Relaxed crystal structures

Sc5SnTe5 (C2/m), relaxed in r2SCAN+rVV10:
{"group": "C2/m", "cell": {"a": 13.068, "b": 5.861, "c": 8.241, "beta": 108.42}, "sites": [["Sc", "2a", 0, 0, 0], ["Sc", "4i", 0.3381, 0, 0.1683], ["Sc", "4i", 0.3379, 0, 0.6703], ["Sn", "2b", 0, 0.5, 0], ["Te", "2d", 0, 0.5, 0.5], ["Te", "4i", 0.1672, 0, 0.3358], ["Te", "4i", 0.167, 0, 0.8316]]}
